Relaxed structures: P6/mmm YGa2(10-11) on Pm-3m KTaO3(110)

4 cells of YGa2(10-11) on 4 of KTaO3(110), with [01-1-1] along [001]; the film is strained by +2.7% and −4.1% in the plane and +0.9% along its normal. The learned potential PET-MAD placed the film on the substrate, for up to three pairs of terminations. DFT then relaxed up to 6 Å on each side of the interface, with the rest of the substrate held and the rest of the film rigid, and the same atoms of each slab alone.

The interface (40 Ga, 28 K, 84 O, 28 Ta and 20 Y atoms), relaxed in r2SCAN+rVV10:
200
Lattice="-7.9641 0 0 -3.982 -11.2629 0 0 0 46.08" pbc="T T F"
O -9.953 -7.288 6.624
O -5.971 -7.288 6.624
O -5.971 -1.657 6.624
O -1.989 -1.657 6.624
K -7.966 -5.712 7.39
K -3.983 -5.712 7.39
K -7.966 -0.08 7.39
K -3.984 -0.08 7.39
O -7.964 -8.682 7.979
O -3.982 -8.682 7.979
O -7.964 -3.05 7.979
O -3.982 -3.05 7.979
Ta -9.963 -8.361 8.059
Ta -5.981 -8.361 8.059
Ta -5.981 -2.729 8.059
Ta -1.999 -2.729 8.059
O -9.954 -10.128 9.174
O -5.972 -10.128 9.174
O -5.972 -4.496 9.174
O -1.99 -4.496 9.174
O -9.959 -7.172 9.461
O -5.976 -7.172 9.461
O -5.976 -1.54 9.461
O -1.994 -1.54 9.461
Ta -9.956 -11.215 10.747
Ta -5.974 -11.215 10.747
Ta -5.974 -5.583 10.747
Ta -1.992 -5.583 10.747
K -7.965 -8.445 10.801
K -3.983 -8.445 10.801
O -7.964 -5.64 10.785
O -3.982 -5.64 10.785
K -7.965 -2.813 10.801
K -3.983 -2.813 10.801
O -7.964 -0.009 10.785
O -3.982 -0.009 10.785
O -9.955 -9.855 12.162
O -5.973 -9.855 12.162
O -9.955 -7.039 12.162
O -5.973 -7.039 12.162
O -5.973 -4.224 12.162
O -1.991 -4.224 12.162
O -5.973 -1.408 12.162
O -1.991 -1.408 12.162
Ta -9.955 -8.447 13.57
O -7.964 -8.447 13.57
Ta -5.973 -8.447 13.57
O -3.982 -8.447 13.57
K -7.964 -5.631 13.57
K -3.982 -5.631 13.57
O -7.964 -2.816 13.57
Ta -5.973 -2.816 13.57
O -3.982 -2.816 13.57
Ta -1.991 -2.816 13.57
K -3.982 0 13.57
K 0 0 13.57
O -9.955 -9.855 14.978
O -5.973 -9.855 14.978
O -9.955 -7.039 14.978
O -5.973 -7.039 14.978
O -5.973 -4.224 14.978
O -1.991 -4.224 14.978
O -5.973 -1.408 14.978
O -1.991 -1.408 14.978
K -7.964 -8.447 16.386
K -3.982 -8.447 16.386
O -7.964 -5.631 16.386
Ta -5.973 -5.631 16.386
O -3.982 -5.631 16.386
Ta -1.991 -5.631 16.386
K -7.964 -2.816 16.386
K -3.982 -2.816 16.386
Ta -5.973 0 16.386
O -3.982 0 16.386
Ta -1.991 0 16.386
O 0 0 16.386
O -9.955 -9.855 17.794
O -5.973 -9.855 17.794
O -9.955 -7.039 17.794
O -5.973 -7.039 17.794
O -5.973 -4.224 17.794
O -1.991 -4.224 17.794
O -5.973 -1.408 17.794
O -1.991 -1.408 17.794
Ta -9.955 -8.447 19.201
O -7.964 -8.447 19.201
Ta -5.973 -8.447 19.201
O -3.982 -8.447 19.201
K -7.964 -5.631 19.201
K -3.982 -5.631 19.201
O -7.964 -2.816 19.201
Ta -5.973 -2.816 19.201
O -3.982 -2.816 19.201
Ta -1.991 -2.816 19.201
K -3.982 0 19.201
K 0 0 19.201
O -5.981 -9.863 20.6
O -9.951 -9.841 20.642
O -9.964 -7.007 20.624
O -5.974 -1.42 20.646
O -1.987 -1.411 20.621
O -5.96 -7.059 20.67
O -5.978 -4.226 20.674
O -1.993 -4.196 20.682
Ta -5.985 -11.234 21.936
Ta -9.965 -11.217 22.018
K -7.974 -8.448 22.044
K -3.975 -8.447 22.037
Ta -5.97 -5.707 22.041
Ta -9.943 -5.644 22.016
K -7.945 -2.823 21.984
K -3.992 -2.82 21.962
O -3.973 -0.029 22.033
O -0.01 -0.008 22.023
O -7.968 -5.636 22.064
O -3.982 -5.585 22.106
O -5.977 -9.842 23.375
O -9.991 -7.1 23.383
O -1.967 -1.403 23.45
O -9.945 -9.918 23.472
O -5.989 -7.002 23.53
O -5.989 -1.36 23.535
O -6.036 -4.288 23.598
O -1.898 -4.285 23.627
Ta -5.921 -2.831 24.729
Ta -1.987 -2.716 24.743
K -4.069 -11.18 24.77
O -4.001 -8.546 24.812
Ta -9.947 -8.373 24.845
O -7.988 -8.412 24.836
O -3.946 -2.818 24.796
K -4.011 -0.02 24.826
Ta -5.965 -8.596 24.861
K -3.946 -5.672 24.9
K -7.947 -5.71 24.992
O -7.944 -2.662 25.027
O -6.241 -9.947 26.121
O -10.046 -7.021 26.112
O -1.949 -1.674 26.408
O -5.947 -3.101 26.604
Ga -10.22 -10.264 27.342
Y -7.891 -2.034 27.434
Ga -5.284 -7.331 27.58
Y -7.289 -9.773 28.029
Ga -8.339 -4.745 28.033
Ga -2.945 -1.648 28.086
Y -10.36 -7.161 28.216
Y -5.459 -4.444 28.289
Ga -4.247 -9.461 28.587
Ga -2.545 -4.026 28.557
Ga -7.368 -6.812 28.695
Ga -5.213 -0.777 28.684
Ga -5.433 -11.063 30.048
Ga -6.437 -2.376 30.221
Ga -8.358 -8.06 30.493
Ga -3.393 -5.159 30.529
Y -5.389 -7.605 30.838
Y -10.396 -10.399 30.878
Y -8.408 -4.832 30.999
Y -3.422 -2.016 30.954
Ga -7.273 -10.033 31.373
Ga -10.375 -7.187 31.395
Ga -5.417 -4.285 31.428
Ga -8.274 -1.435 31.479
Ga -3.445 -8.498 33.098
Ga -6.431 -5.682 33.098
Ga -1.454 -2.866 33.098
Ga -4.441 -0.051 33.098
Y -5.39 -10.836 33.643
Y -8.376 -8.02 33.643
Y -3.399 -5.205 33.643
Y -6.385 -2.389 33.643
Ga -10.321 -10.359 34.189
Ga -5.344 -7.543 34.189
Ga -8.33 -4.727 34.189
Ga -3.353 -1.912 34.189
Ga -6.454 -8.916 35.824
Ga -9.441 -6.1 35.824
Ga -4.463 -3.284 35.824
Ga -7.45 -0.469 35.824
Y -8.371 -11.24 36.323
Y -3.393 -8.425 36.323
Y -6.38 -5.609 36.323
Y -1.402 -2.793 36.323
Ga -5.388 -10.793 36.925
Ga -8.374 -7.977 36.925
Ga -3.397 -5.161 36.925
Ga -6.383 -2.345 36.925
Ga -9.436 -9.376 38.672
Ga -4.459 -6.561 38.672
Ga -7.445 -3.745 38.672
Ga -2.468 -0.929 38.672
Y -6.483 -8.887 39.047
Y -9.469 -6.071 39.047
Y -4.492 -3.256 39.047
Y -7.478 -0.44 39.047
Ga -3.658 -8.75 39.495
Ga -6.644 -5.935 39.495
Ga -1.667 -3.119 39.495
Ga -4.654 -0.303 39.495

The strained slab of P6/mmm YGa2(10-11) alone (40 Ga and 20 Y atoms), relaxed in r2SCAN+rVV10:
60
Lattice="-7.9641 0 0 -3.982 -11.2629 0 0 0 25.6" pbc="T T F"
Ga -10.191 -10.158 6.94
Ga -5.213 -7.342 6.941
Ga -8.199 -4.526 6.941
Ga -3.222 -1.71 6.941
Y -7.362 -10.02 7.384
Y -10.349 -7.205 7.384
Y -5.371 -4.39 7.384
Y -8.358 -1.574 7.385
Ga -4.414 -9.531 7.728
Ga -7.402 -6.717 7.726
Ga -2.423 -3.901 7.727
Ga -5.41 -1.085 7.727
Ga -5.439 -10.892 9.525
Ga -8.425 -8.075 9.526
Ga -3.447 -5.259 9.526
Ga -6.434 -2.444 9.525
Y -10.419 -10.459 10.085
Y -5.441 -7.643 10.085
Y -8.428 -4.828 10.085
Y -3.45 -2.012 10.085
Ga -7.366 -9.963 10.61
Ga -10.352 -7.148 10.609
Ga -5.375 -4.332 10.609
Ga -8.361 -1.516 10.609
Ga -3.487 -8.523 12.257
Ga -6.473 -5.708 12.257
Ga -1.496 -2.892 12.257
Ga -4.482 -0.076 12.257
Y -5.432 -10.862 12.802
Y -8.418 -8.046 12.802
Y -3.441 -5.23 12.802
Y -6.427 -2.415 12.802
Ga -10.363 -10.384 13.348
Ga -5.386 -7.569 13.348
Ga -8.372 -4.753 13.348
Ga -3.394 -1.937 13.348
Ga -6.496 -8.941 14.984
Ga -9.483 -6.126 14.984
Ga -4.505 -3.31 14.984
Ga -7.492 -0.494 14.984
Y -3.435 -8.45 15.482
Y -6.422 -5.635 15.482
Y -1.444 -2.819 15.482
Y -4.431 -0.003 15.482
Ga -5.43 -10.818 16.084
Ga -8.416 -8.003 16.084
Ga -3.439 -5.187 16.084
Ga -6.425 -2.371 16.084
Ga -9.478 -9.402 17.832
Ga -4.501 -6.586 17.832
Ga -7.487 -3.771 17.832
Ga -2.51 -0.955 17.832
Y -6.525 -8.913 18.206
Y -9.511 -6.097 18.206
Y -4.534 -3.281 18.206
Y -7.52 -0.466 18.206
Ga -3.7 -8.776 18.654
Ga -6.686 -5.96 18.654
Ga -1.709 -3.144 18.654
Ga -4.695 -0.329 18.654
